Relaxed point defects in Ge3SiO8 (P3221)

Each is one defect in a periodic cell, named by the atoms that it adds and removes. Nearby atoms may have rearranged, and its site needn't be the most stable one. Unless it was free, the lattice is the bulk crystal's, which may come from another functional.

One interstitial O atom (Ge18O49Si6, charge -2), loosely relaxed in r2SCAN:
73
Lattice="9.9436 0 0 4.9718 8.6114 0 0 0 11.2007" pbc="T T T"
Ge 3.685 6.267 0.05
O 4.609 1.806 0.332
Ge 8.788 6.282 0.308
O 9.631 1.453 0.465
O 9.996 7.56 0.576
O 12.078 5.887 0.71
O 7.057 6.146 0.711
O 2.055 2.479 1.08
O 7.16 2.637 1.316
O 4.675 7.022 1.298
Ge 3.684 2.447 1.676
Ge 8.791 2.182 1.838
Si 6.167 6.78 1.886
Ge 11.004 6.762 1.901
O 4.267 4.024 2.192
O 9.38 5.925 2.219
O 9.796 3.479 2.297
O 6.761 8.208 2.379
O 11.754 8.291 2.463
O 3.793 1.469 3.137
O 6.14 5.81 3.203
O 8.722 1.169 3.267
O 11.556 5.773 3.386
Ge 5.185 4.413 3.646
Ge 10.193 4.64 3.557
Si 7.702 0.011 3.739
Ge 2.693 0.236 3.737
O 6.254 3.105 4.148
O 13.617 7.425 4.292
O 11.15 3.398 4.533
O 8.77 7.713 4.479
O 1.544 0.781 4.93
O 8.97 4.88 4.868
O 6.787 0.47 5.014
O 4.156 4.701 5.046
Ge 6.064 1.988 5.499
Si 10.971 2.197 5.553
Ge 13.406 6.235 5.555
Ge 8.494 6.385 5.594
O 4.39 1.717 5.959
O 9.436 1.916 6.026
O 6.801 6.228 6.045
O 11.79 5.991 6.176
O 1.863 2.477 6.938
O 6.859 2.612 6.946
O 4.411 6.835 6.929
O 9.328 6.871 7.085
Ge 3.519 2.215 7.42
Si 5.96 6.676 7.366
Ge 8.531 2.362 7.453
Ge 10.983 6.612 7.614
O 4.078 3.767 8.022
O 6.527 8.074 7.952
O 9.071 3.902 8.093
O 11.678 8.131 8.152
O 6.144 5.566 8.529
O 3.788 1.01 8.669
O 8.712 1.094 8.656
O 11.218 5.486 8.942
Ge 5.239 4.268 9.246
Ge 7.689 8.335 9.27
Si 12.752 8.546 9.305
Ge 10.105 4.235 9.494
O 6.41 3.037 9.714
O 11.073 2.801 9.835
O 8.502 6.891 9.755
O 13.658 7.299 9.802
O 1.816 0.388 10.629
O 7.028 0.482 10.625
O 4.374 4.733 10.7
O 9.223 4.625 10.942
Si 1.176 1.787 11.107
Ge 6.3 1.979 11.131

One interstitial O atom (Ge18O49Si6, charge -1, atomic moments summing to 0.9 μB), loosely relaxed in r2SCAN:
73
Lattice="9.9436 0 0 4.9718 8.6114 0 0 0 11.2007" pbc="T T T"
Ge 13.51 6.302 0.053
Ge 8.627 6.357 0.159
O 4.499 1.845 0.313
O 9.56 1.584 0.467
O 6.888 6.267 0.53
O 11.887 5.975 0.607
O 9.714 7.698 0.836
O 1.95 2.473 1.224
O 7.047 2.601 1.317
O 4.526 6.951 1.38
Ge 3.616 2.38 1.733
Si 6.073 6.753 1.836
Ge 8.682 2.218 1.857
O 9.197 5.957 1.933
Ge 10.905 6.7 1.926
O 4.173 3.958 2.269
O 9.449 3.668 2.415
O 6.647 8.168 2.395
O 11.728 8.172 2.496
O 3.789 1.323 3.131
O 6.197 5.701 3.083
O 8.711 1.112 3.215
O 11.364 5.639 3.35
Ge 5.233 4.345 3.622
Ge 2.711 0.064 3.717
Si 12.693 8.545 3.726
Ge 10.293 4.331 3.798
O 6.31 3.033 4.095
O 13.644 7.34 4.245
O 8.786 7.446 4.307
O 11.287 3.032 4.445
O 6.84 0.413 5.017
O 1.698 0.532 5.074
O 4.284 4.69 5.067
O 9.124 4.725 5.077
Ge 6.148 1.952 5.482
Si 1.148 1.952 5.633
Ge 3.616 6.228 5.592
Ge 8.588 6.301 5.628
O 4.479 1.704 5.974
O 9.544 1.768 6.077
O 6.919 6.142 6.145
O 11.937 5.923 6.186
O 6.964 2.621 6.895
O 4.544 6.92 6.917
O 1.958 2.452 6.951
O 9.465 6.962 7.008
Ge 3.642 2.314 7.407
Ge 8.616 2.366 7.444
Si 6.077 6.736 7.41
Ge 11.1 6.652 7.559
O 4.179 3.905 7.92
O 6.647 8.17 7.9
O 9.204 3.924 7.99
O 11.808 8.179 8.048
O 3.856 1.192 8.742
O 6.16 5.724 8.673
O 8.718 1.209 8.766
O 11.249 5.585 8.948
Si 7.766 0.011 9.309
Ge 5.212 4.388 9.27
Ge 7.711 8.536 9.264
Ge 10.134 4.315 9.446
O 6.352 3.13 9.736
O 8.61 7.119 9.71
O 11.116 2.936 9.919
O 13.637 7.401 9.872
O 6.837 0.489 10.55
O 1.767 0.492 10.618
O 4.223 4.769 10.672
O 9.102 4.722 10.786
Ge 6.19 2.015 11.095
Si 1.13 1.878 11.15

One interstitial Si atom (Ge18O48Si7, charge +4), loosely relaxed in r2SCAN:
73
Lattice="9.9436 0 0 4.9718 8.6114 0 0 0 11.2007" pbc="T T T"
Ge 13.512 6.396 0.034
Ge 8.39 6.173 0.08
O 9.346 2.095 0.183
O 4.132 1.523 0.463
O 11.866 5.97 0.46
O 6.712 6.097 0.502
O 7.098 2.759 0.967
O 1.701 2.498 1.359
O 9.348 6.456 1.49
O 4.455 6.898 1.461
Ge 3.364 2.309 1.872
Si 6.006 6.681 1.88
Ge 11.048 6.392 1.962
O 4.158 3.841 2.2
O 6.68 8.057 2.391
Ge 7.837 2.539 2.576
O 11.643 7.924 2.551
O 9.001 3.811 2.676
O 6.223 5.563 3.052
O 8.496 1.045 3.153
O 11.364 5.229 3.246
O 3.662 1.297 3.262
Ge 5.182 4.269 3.552
Si 12.671 8.341 3.728
Ge 7.68 8.51 3.77
O 6.385 2.845 3.85
Ge 10.218 4.107 3.942
O 13.714 7.212 4.234
O 8.839 7.252 4.182
O 11.084 2.695 4.497
O 6.851 0.231 5.044
O 4.419 4.56 5.101
O 1.776 0.294 5.219
O 9.32 4.669 5.341
Ge 6.263 1.81 5.433
Ge 3.812 6.151 5.642
Ge 8.754 6.3 5.659
Si 1.204 1.702 5.776
O 4.62 1.63 6.007
O 7.103 6.122 6.204
O 12.13 5.871 6.262
O 9.676 1.441 6.472
O 7.086 2.703 6.71
O 2.107 2.357 6.995
O 4.725 6.832 6.986
O 9.625 7.132 6.961
Ge 3.798 2.371 7.361
Ge 8.651 2.451 7.443
Si 6.282 6.76 7.425
Ge 11.262 6.801 7.467
O 4.409 3.909 7.895
O 9.336 3.99 7.903
O 6.848 8.21 7.942
O 12.047 8.329 7.942
O 6.428 5.787 8.763
O 3.985 1.326 8.956
O 11.177 5.879 9.007
O 8.262 1.742 9.171
Ge 10.3 4.414 9.294
Ge 5.297 4.576 9.253
Ge 2.679 0.011 9.426
Si 7.647 0.133 9.39
O 6.266 3.116 9.922
O 11.299 3.18 9.984
O 8.729 7.368 10.03
O 13.647 7.707 10.037
Ge 5.217 1.653 10.361
O 6.445 0.428 10.456
O 8.725 4.457 10.487
O 4.173 4.891 10.531
O 1.548 0.646 10.586
Si 8.027 2.864 10.788
Si 10.959 2.077 11.154

One interstitial Si atom (Ge18O48Si7, charge +3, atomic moments summing to 0.8 μB), loosely relaxed in r2SCAN:
73
Lattice="9.9436 0 0 4.9718 8.6114 0 0 0 11.2007" pbc="T T T"
O 9.237 2.204 0.064
Ge 8.51 6.394 0.149
O 4.156 1.228 0.497
O 11.908 5.856 0.488
O 6.86 6.071 0.589
O 1.658 2.349 1.32
O 7.117 3.076 1.262
O 4.486 6.839 1.354
O 9.467 6.824 1.522
Ge 3.349 2.149 1.786
Ge 11.159 6.54 1.934
Si 5.997 6.626 1.88
O 4.09 3.711 2.172
O 6.626 8.004 2.436
O 11.849 8.071 2.412
Ge 7.865 2.761 2.828
O 9.116 3.963 2.77
O 6.113 5.492 3.049
O 3.684 1.206 3.224
O 8.541 1.228 3.287
O 11.404 5.479 3.322
Ge 5.054 4.202 3.544
Si 12.722 8.466 3.714
Ge 7.67 8.472 3.778
O 6.363 2.908 3.975
Ge 10.346 4.278 4.023
O 8.747 7.164 4.238
O 13.725 7.302 4.227
O 11.322 2.887 4.424
O 6.767 0.247 4.966
O 4.23 4.562 5.043
O 1.793 0.4 5.183
O 9.331 4.654 5.417
Ge 6.223 1.799 5.518
Ge 3.663 6.166 5.576
Si 1.275 1.85 5.676
Ge 8.604 6.23 5.721
O 4.562 1.636 6.011
O 11.958 5.869 6.132
O 9.68 1.674 6.159
O 6.928 6.06 6.188
O 7.104 2.631 6.77
O 2.095 2.474 6.965
O 4.556 6.785 6.954
O 9.449 7.03 7.049
Ge 3.77 2.339 7.419
Ge 8.706 2.321 7.447
Si 6.104 6.726 7.413
Ge 11.124 6.711 7.438
O 11.903 8.219 7.849
O 6.654 8.202 7.855
O 4.641 3.75 7.971
O 9.202 3.89 8.089
O 8.646 1.24 8.829
O 6.317 5.859 8.786
O 3.801 1.222 8.871
O 11.197 5.785 8.964
Si 12.662 8.603 9.239
Ge 2.51 0 9.329
Ge 5.523 4.423 9.347
Ge 10.291 4.372 9.358
O 6.868 3.325 9.944
O 13.577 7.436 9.882
O 11.335 3.143 9.998
O 8.643 7.433 9.958
O 6.531 0.4 10.341
Ge 5.199 1.563 10.328
O 1.38 0.572 10.543
O 4.34 4.708 10.608
O 8.984 4.683 10.76
Si 10.866 2.029 11.108
Si 8.02 3.273 11.13
Ge 3.605 6.228 11.157

One interstitial Ge atom (Ge19O48Si6, charge +4), loosely relaxed in r2SCAN:
73
Lattice="9.9436 0 0 4.9718 8.6114 0 0 0 11.2007" pbc="T T T"
Si 11.013 2.047 0.01
Ge 8.408 6.216 0.137
Ge 13.489 6.412 0.053
O 9.366 2.044 0.382
O 4.106 1.494 0.47
O 6.735 6.04 0.546
O 11.839 6.031 0.502
O 7.093 2.737 1.001
O 1.756 2.473 1.399
O 4.475 6.936 1.436
O 9.358 6.568 1.537
Ge 3.436 2.303 1.921
Si 6.005 6.66 1.904
Ge 11.058 6.492 2.02
Ge 8.462 2.336 2.087
O 4.182 3.849 2.228
O 6.715 8.045 2.358
O 9.168 3.823 2.598
O 11.685 8.032 2.555
O 8.704 0.998 3.132
O 6.168 5.607 3.122
O 3.698 1.255 3.286
O 11.375 5.359 3.329
Ge 5.226 4.223 3.61
Si 12.728 8.409 3.741
Ge 7.689 8.478 3.762
O 6.33 2.867 3.965
Ge 10.272 4.151 3.953
O 8.836 7.223 4.219
O 13.717 7.226 4.227
O 11.164 2.74 4.477
O 6.956 0.329 5.059
O 4.338 4.553 5.102
O 1.74 0.284 5.177
O 9.285 4.623 5.33
Ge 6.238 1.872 5.43
Ge 3.763 6.145 5.611
Si 1.2 1.704 5.725
Ge 8.714 6.254 5.679
O 4.635 1.531 6.088
O 12.066 5.898 6.218
O 7.058 6.085 6.209
O 9.641 1.487 6.365
O 7.027 2.701 6.802
O 2.061 2.305 6.996
O 4.666 6.814 6.979
O 9.562 7.052 7.021
Ge 3.757 2.349 7.336
Ge 8.655 2.504 7.358
Si 6.219 6.731 7.415
Ge 11.233 6.797 7.458
O 4.235 3.926 7.895
O 9.335 4.004 7.93
O 6.787 8.178 7.94
O 11.994 8.331 7.942
O 6.351 5.761 8.757
O 3.92 1.3 8.953
O 11.247 5.866 9.003
O 8.337 1.716 9.129
Ge 5.168 4.588 9.218
Ge 10.321 4.44 9.305
Si 7.644 0.123 9.362
Ge 7.6 8.591 9.414
O 6.118 3.101 9.838
O 11.219 3.139 10.019
O 13.634 7.705 10.028
O 8.715 7.393 10.057
Ge 5.144 1.604 10.332
O 6.486 0.502 10.454
O 8.807 4.54 10.49
O 4.105 4.894 10.547
O 1.509 0.615 10.595
Ge 7.918 2.875 10.623

One interstitial Ge atom (Ge19O48Si6, charge +2), loosely relaxed in r2SCAN:
73
Lattice="9.9436 0 0 4.9718 8.6114 0 0 0 11.2007" pbc="T T T"
Si 10.813 1.746 0.072
Ge 3.767 6.41 0.065
Ge 8.575 6.372 0.098
O 4.391 1.997 0.277
O 12.088 5.905 0.542
O 6.92 6.228 0.628
O 9.374 1.517 0.708
O 1.929 2.507 1.089
O 6.859 2.592 1.4
O 9.554 6.966 1.423
O 4.595 7.003 1.473
Ge 3.543 2.358 1.837
Ge 11.198 6.601 1.92
Ge 8.482 2.305 2.021
Si 6.123 6.734 1.953
O 4.058 3.953 2.345
O 9.173 3.873 2.387
O 11.897 8.121 2.437
O 6.719 8.139 2.488
O 3.829 1.25 3.144
O 6.203 5.628 3.138
O 11.299 5.512 3.297
O 8.609 1.236 3.398
Ge 5.19 4.305 3.671
Ge 10.181 4.251 3.783
Si 12.717 8.527 3.782
Ge 7.763 8.594 3.822
O 6.223 2.939 4.084
O 11.132 2.85 4.248
O 13.683 7.33 4.294
O 8.895 7.351 4.317
O 6.734 0.28 5.012
O 1.81 0.514 5.174
O 9.168 4.645 5.171
O 4.291 4.65 5.154
Ge 6.107 1.846 5.459
Si 1.133 1.929 5.588
Ge 3.651 6.22 5.649
Ge 8.648 6.245 5.669
O 6.932 6.24 6.043
O 4.465 1.571 6.07
O 9.577 1.667 6.145
O 11.962 5.895 6.203
O 1.965 2.676 6.794
O 6.903 2.555 6.857
O 4.58 6.859 7.006
O 9.441 6.799 7.145
Ge 3.603 2.413 7.323
Si 6.155 6.793 7.346
Ge 8.546 2.289 7.415
Ge 11.116 6.53 7.603
O 6.688 8.226 7.897
O 9.006 3.9 7.955
O 4.174 3.913 8.14
O 11.752 8.065 8.136
O 6.46 5.764 8.596
O 8.591 1.228 8.813
O 3.461 1.543 8.909
O 11.238 5.346 8.941
Ge 5.536 4.45 9.203
Ge 2.608 0.019 9.342
Ge 9.925 4.248 9.388
Si 12.666 8.61 9.355
O 6.445 3.06 9.733
O 8.756 7.469 9.917
O 13.7 7.482 9.894
O 10.765 2.777 9.974
Ge 2.991 3.394 10.159
O 6.718 0.425 10.599
O 4.56 4.924 10.632
O 1.543 0.397 10.698
O 8.99 4.747 10.771
Ge 6.15 1.99 11.12

One interstitial Ge atom (Ge19O48Si6, charge +3, atomic moments summing to 0.9 μB), loosely relaxed in r2SCAN:
73
Lattice="9.9436 0 0 4.9718 8.6114 0 0 0 11.2007" pbc="T T T"
Si 11.018 2.029 0.041
Ge 13.464 6.385 0.048
Ge 8.526 6.361 0.172
O 4.164 1.372 0.483
O 9.404 2.023 0.453
O 6.839 6.119 0.539
O 11.809 6.069 0.533
O 7.089 2.745 1.052
O 1.822 2.46 1.398
O 4.499 6.909 1.401
O 9.381 6.859 1.602
Ge 3.501 2.251 1.887
Si 6.032 6.672 1.87
Ge 11.068 6.602 2.048
Ge 8.499 2.374 2.084
O 4.229 3.807 2.205
O 6.684 8.066 2.382
O 11.783 8.118 2.54
O 9.181 3.885 2.594
O 6.195 5.6 3.078
O 8.749 1.087 3.209
O 3.735 1.232 3.285
O 11.354 5.45 3.349
Ge 5.256 4.219 3.584
Ge 7.691 8.483 3.764
Si 12.776 8.478 3.77
O 6.357 2.883 3.993
Ge 10.277 4.204 3.951
O 13.742 7.268 4.236
O 8.799 7.215 4.271
O 11.204 2.803 4.442
O 1.722 0.321 5.149
O 6.942 0.349 5.063
O 4.333 4.558 5.051
O 9.277 4.619 5.344
Ge 6.251 1.899 5.47
Ge 3.734 6.133 5.575
Si 1.171 1.745 5.672
Ge 8.657 6.224 5.714
O 4.632 1.563 6.103
O 12.021 5.858 6.119
O 6.997 6.052 6.231
O 9.603 1.556 6.26
O 7.045 2.716 6.828
O 2.011 2.303 6.969
O 4.606 6.785 6.967
O 9.527 6.972 7.063
Ge 3.7 2.353 7.337
Ge 8.664 2.437 7.429
Si 6.145 6.676 7.445
Ge 11.217 6.702 7.423
O 4.103 3.966 7.862
O 11.983 8.229 7.857
O 6.706 8.128 7.956
O 9.277 3.955 8.065
O 6.248 5.697 8.771
O 3.845 1.306 8.927
O 11.349 5.769 8.945
O 8.456 1.484 8.986
Ge 5.064 4.511 9.228
Si 7.665 0.042 9.262
Ge 2.571 0.001 9.393
Ge 10.336 4.437 9.385
O 5.955 3.019 9.795
O 11.241 3.094 10.032
O 8.746 7.507 10.042
O 13.618 7.6 9.969
O 6.483 0.415 10.342
Ge 5.125 1.499 10.287
O 1.484 0.582 10.627
O 4.054 4.837 10.597
Ge 7.926 2.975 10.661
O 9.077 4.763 10.692

One interstitial Ge atom (Ge19O48Si6, charge +1, atomic moments summing to 0.8 μB), loosely relaxed in r2SCAN:
73
Lattice="9.9436 0 0 4.9718 8.6114 0 0 0 11.2007" pbc="T T T"
Si 10.813 1.793 0.062
Ge 8.562 6.476 0.053
Ge 3.75 6.426 0.154
O 4.374 1.997 0.256
O 12.05 5.941 0.558
O 6.921 6.263 0.614
O 9.351 1.512 0.657
O 1.827 2.493 1.198
O 9.53 7.048 1.405
O 6.83 2.493 1.454
O 4.602 7.032 1.543
Ge 3.491 2.375 1.784
Ge 11.147 6.62 1.927
Ge 8.483 2.247 2.01
Si 6.14 6.719 1.972
O 9.116 3.838 2.392
O 4.039 3.94 2.372
O 11.938 8.091 2.449
O 6.748 8.104 2.516
O 3.821 1.254 3.084
O 6.236 5.559 3.109
O 11.221 5.519 3.294
O 8.691 1.169 3.372
Ge 5.226 4.235 3.66
Ge 2.803 0.02 3.836
Ge 10.138 4.226 3.774
Si 12.799 8.468 3.776
O 6.24 2.862 4.101
O 11.11 2.853 4.251
O 8.881 7.349 4.312
O 13.766 7.27 4.285
O 6.837 0.2 5.016
O 1.725 0.497 5.134
O 4.37 4.624 5.165
O 9.131 4.642 5.162
Ge 6.035 1.699 5.429
Si 11.049 1.927 5.596
Ge 3.727 6.191 5.666
Ge 8.645 6.25 5.668
O 4.388 1.259 5.896
O 9.532 1.691 6.13
O 6.946 6.239 6.103
O 12.024 5.863 6.185
O 1.965 2.63 6.782
O 6.809 2.414 6.857
O 4.612 6.852 7.042
Ge 3.737 2.528 7.085
O 9.483 6.773 7.127
Ge 8.472 2.265 7.401
Si 6.189 6.828 7.405
Ge 11.152 6.482 7.576
O 6.702 8.285 7.889
O 8.891 3.888 7.962
O 11.795 7.997 8.14
O 4.138 4.103 8.409
O 6.512 5.856 8.696
O 8.58 1.2 8.794
O 3.486 1.673 8.81
O 11.222 5.272 8.884
Ge 2.656 0.169 9.293
Ge 9.864 4.238 9.368
Ge 5.577 4.575 9.374
Si 12.665 8.593 9.366
O 6.518 3.17 9.842
O 10.673 2.775 9.95
Ge 3.038 3.451 9.904
O 8.768 7.573 9.883
O 13.695 7.492 9.97
O 6.669 0.447 10.554
O 1.6 0.473 10.681
O 9.008 4.849 10.755
O 4.603 4.953 10.828
Ge 6.13 2.005 11.127

O in place of one Si atom (Ge18O49Si5, charge +2), loosely relaxed in r2SCAN:
72
Lattice="9.9436 0 0 4.9718 8.6114 0 0 0 11.2007" pbc="T T T"
Ge 8.672 6.297 0.115
O 4.587 1.612 0.459
O 9.594 1.815 0.485
O 7.027 6.032 0.643
O 12.022 6.01 0.668
O 2.013 2.537 1.198
O 4.634 6.857 1.316
O 7.083 2.546 1.428
O 9.569 7.056 1.47
Ge 3.659 2.338 1.758
Ge 8.793 2.653 1.783
Si 6.15 6.669 1.849
Ge 11.186 6.675 2.034
O 4.256 3.918 2.246
O 9.085 4.318 2.3
O 6.749 8.107 2.295
O 11.73 8.355 2.679
O 3.724 1.347 3.224
O 6.196 5.718 3.182
O 9.404 1.85 3.389
O 11.293 5.597 3.448
Ge 5.226 4.34 3.645
Ge 7.706 8.583 3.675
Ge 9.953 4.525 3.805
O 12.546 8.522 3.904
O 10.509 2.704 4.042
O 13.379 7.373 4.102
O 6.296 3.021 4.171
O 8.724 7.294 4.318
O 4.101 4.779 4.946
O 1.583 0.406 4.953
O 6.673 0.107 5.08
O 9.104 4.734 5.302
Si 10.901 1.753 5.53
Ge 6.12 1.882 5.49
Ge 13.4 6.241 5.65
Ge 8.476 6.334 5.783
O 4.471 1.516 5.946
O 9.473 1.562 6.209
O 11.775 5.993 6.204
O 6.803 6.097 6.204
O 1.974 2.632 6.419
O 6.936 2.477 6.916
O 4.447 6.966 6.886
O 9.343 7.022 7.147
Ge 3.529 2.296 7.238
Si 5.95 6.683 7.468
Ge 8.564 2.273 7.553
Ge 11.001 6.702 7.644
O 4.184 3.834 7.779
O 9.146 3.856 8.04
O 6.566 8.093 7.978
O 11.75 8.201 8.139
O 3.592 1.291 8.67
O 6.028 5.647 8.71
O 8.696 1.173 8.903
O 11.217 5.578 8.972
Ge 5.155 4.215 9.22
Ge 7.633 8.55 9.304
Ge 10.171 4.245 9.427
Si 12.731 8.556 9.399
O 11.192 2.884 9.84
O 6.321 3 9.764
O 13.657 7.297 9.822
O 8.754 7.317 9.877
O 4.155 4.594 10.626
O 1.713 0.449 10.696
O 6.905 0.375 10.718
O 9.233 4.684 10.856
Si 1.19 1.909 11.143
Ge 6.244 1.933 11.177
Ge 3.7 6.195 11.189

O in place of one Si atom (Ge18O49Si5, charge +1, atomic moments summing to 0.9 μB), loosely relaxed in r2SCAN:
72
Lattice="9.9436 0 0 4.9718 8.6114 0 0 0 11.2007" pbc="T T T"
Ge 6.22 1.913 0
Ge 8.686 6.339 0.115
O 4.558 1.589 0.462
O 9.554 1.84 0.494
O 11.998 5.911 0.553
O 7.049 6.054 0.653
O 1.987 2.551 1.197
O 4.636 6.767 1.315
O 7.045 2.52 1.462
O 9.611 7.061 1.462
Ge 3.631 2.328 1.762
Ge 8.752 2.609 1.835
Si 6.14 6.607 1.878
Ge 11.255 6.654 1.947
O 4.263 3.878 2.278
O 9.068 4.292 2.293
O 6.671 8.062 2.363
O 12.203 8.146 2.383
O 3.655 1.329 3.216
O 6.235 5.609 3.167
O 9.402 1.838 3.423
O 11.316 5.588 3.385
Ge 5.249 4.252 3.694
O 12.755 8.336 3.689
Ge 7.633 8.593 3.72
Ge 9.962 4.555 3.774
O 10.484 2.723 4.048
O 13.666 7.315 3.999
O 6.293 2.931 4.227
O 8.692 7.326 4.331
O 1.541 0.459 5.011
O 4.153 4.729 4.999
O 9.121 4.758 5.274
O 6.68 0.172 5.497
Ge 13.454 6.281 5.524
Ge 6.077 1.832 5.607
Si 10.821 1.798 5.573
Ge 8.493 6.346 5.785
O 4.349 1.671 5.941
O 11.827 6.014 6.107
O 9.379 1.624 6.219
O 6.823 6.111 6.208
O 1.851 2.694 6.494
O 4.449 6.931 6.864
O 6.837 2.626 7.008
O 9.379 7.008 7.144
Ge 3.438 2.377 7.258
Si 5.94 6.674 7.461
Ge 11.073 6.722 7.544
Ge 8.471 2.323 7.576
O 4.108 3.891 7.839
O 9.116 3.889 8.042
O 6.537 8.09 7.989
O 11.745 8.207 8.168
O 3.529 1.339 8.676
O 6.05 5.631 8.699
O 8.673 1.199 8.909
O 11.273 5.565 8.86
Ge 5.179 4.198 9.213
Ge 7.594 8.586 9.308
Ge 10.186 4.297 9.383
Si 12.737 8.562 9.41
O 11.165 2.917 9.846
O 6.329 2.983 9.792
O 13.686 7.321 9.838
O 8.737 7.383 9.893
O 4.203 4.575 10.631
O 6.896 0.366 10.725
O 1.658 0.48 10.694
O 9.257 4.752 10.809
Si 1.145 1.944 11.144
Ge 3.701 6.166 11.167

O in place of one Ge atom (Ge17O49Si6, charge +2), loosely relaxed in r2SCAN:
72
Lattice="9.9436 0 0 4.9718 8.6114 0 0 0 11.2007" pbc="T T T"
Si 10.994 1.978 0.064
O 4.421 1.644 0.375
O 9.475 1.706 0.535
O 11.817 5.954 0.501
O 6.076 6.38 0.529
O 4.676 6.81 1.096
O 1.906 2.516 1.334
O 9.281 7.034 1.337
O 6.899 2.547 1.373
Ge 3.59 2.333 1.772
Ge 8.547 2.286 1.92
Ge 10.973 6.656 1.893
Si 6.045 6.754 2.142
O 4.234 3.901 2.256
O 11.804 8.118 2.399
O 9.15 3.845 2.45
O 6.607 8.168 2.545
O 8.697 1.117 3.219
O 3.797 1.294 3.184
O 6.201 5.602 3.205
O 11.154 5.578 3.265
Ge 5.231 4.185 3.68
Si 12.723 8.505 3.702
Ge 10.161 4.238 3.835
Ge 2.748 0.067 3.852
O 6.345 2.92 4.144
O 13.704 7.265 4.119
O 8.751 7.314 4.265
O 11.195 2.936 4.39
O 6.851 0.292 4.996
O 4.26 4.62 5.075
O 1.726 0.502 5.2
O 9.176 4.679 5.23
Ge 6.185 1.83 5.531
Ge 3.707 6.218 5.553
Si 1.132 1.942 5.675
Ge 8.617 6.273 5.695
O 4.508 1.534 5.994
O 11.986 6.003 6.085
O 9.545 1.778 6.175
O 6.96 6.123 6.223
O 6.952 2.563 6.94
O 4.593 6.905 6.913
O 1.983 2.485 6.956
O 9.495 6.958 7.071
Ge 3.671 2.253 7.369
Ge 8.599 2.386 7.519
Si 6.099 6.68 7.479
Ge 11.195 6.751 7.455
O 4.27 3.833 7.824
O 11.85 8.278 7.992
O 9.091 3.995 8.102
O 6.708 8.08 8.059
O 3.854 1.2 8.801
O 6.168 5.675 8.753
O 8.726 1.285 8.887
O 11.365 5.67 8.88
Ge 5.232 4.277 9.222
Si 7.753 0.061 9.309
Ge 10.225 4.444 9.343
Ge 2.69 0.043 9.391
O 6.342 3.064 9.818
O 13.643 7.41 9.793
O 8.949 7.279 9.913
O 11.042 3.118 10.094
O 4.082 4.622 10.537
O 6.777 0.4 10.564
O 1.692 0.584 10.702
O 9.08 5.128 10.759
Ge 13.379 6.167 10.975
O 8.643 6.418 10.989
Ge 6.104 1.915 11.137

O in place of one Ge atom (Ge17O49Si6, charge -2), loosely relaxed in r2SCAN:
72
Lattice="9.9436 0 0 4.9718 8.6114 0 0 0 11.2007" pbc="T T T"
Si 11.019 1.945 0.038
Ge 8.495 6.347 0.147
Ge 13.453 6.276 0.221
O 4.361 1.815 0.351
O 9.485 1.756 0.527
O 11.807 6.101 0.76
O 6.874 6.244 0.797
O 1.906 2.478 1.325
O 6.899 2.639 1.317
O 9.461 7.16 1.332
O 4.542 7.075 1.417
Ge 3.607 2.704 1.706
Ge 8.535 2.338 1.896
O 4.173 4.395 1.872
Si 5.976 6.708 2.089
Ge 10.843 6.619 2.291
O 9.112 3.876 2.506
O 11.639 8.146 2.643
O 6.41 8.242 2.68
O 8.623 1.156 3.186
O 11.444 5.207 3.224
O 6.023 5.605 3.245
O 4.278 2.332 3.285
Ge 5.056 4.068 3.503
Si 12.687 8.567 3.786
Ge 10.214 4.13 3.878
O 9.395 6.721 3.86
O 7.139 8.378 3.915
O 11.07 2.627 4.224
O 13.608 7.314 4.22
O 6.488 3.241 4.291
O 4.093 4.535 4.948
O 1.228 0.089 5.009
O 6.927 0.454 5.113
O 9.365 4.475 5.39
Ge 8.858 6.204 5.434
Si 1.035 1.674 5.512
Ge 6.228 2.014 5.514
Ge 3.685 6.129 5.513
O 4.59 1.607 6.016
O 7.189 6.171 6.061
O 9.507 1.59 6.193
O 12.028 5.914 6.219
O 1.988 2.24 6.702
O 4.706 6.775 6.786
O 9.564 7.022 6.874
O 6.977 2.584 7.018
Ge 3.632 2.281 7.306
Si 6.244 6.657 7.279
Ge 8.624 2.308 7.538
Ge 11.151 6.689 7.529
O 4.097 3.897 7.832
O 6.659 8.109 7.896
O 9.208 3.87 8.085
O 11.887 8.178 8.079
O 6.249 5.622 8.553
O 3.729 1.277 8.759
O 8.72 1.213 8.918
O 11.155 5.668 8.977
Ge 5.127 4.427 9.18
Ge 2.628 0.012 9.29
Si 7.739 0.008 9.415
Ge 10.118 4.356 9.503
O 6.223 3.171 9.761
O 8.571 7.276 9.846
O 11.136 3.023 10.023
O 13.572 7.425 10.042
O 4.067 4.839 10.514
O 1.623 0.538 10.639
O 6.698 0.515 10.555
O 9.038 4.739 10.847
Ge 6.038 2.035 11.095
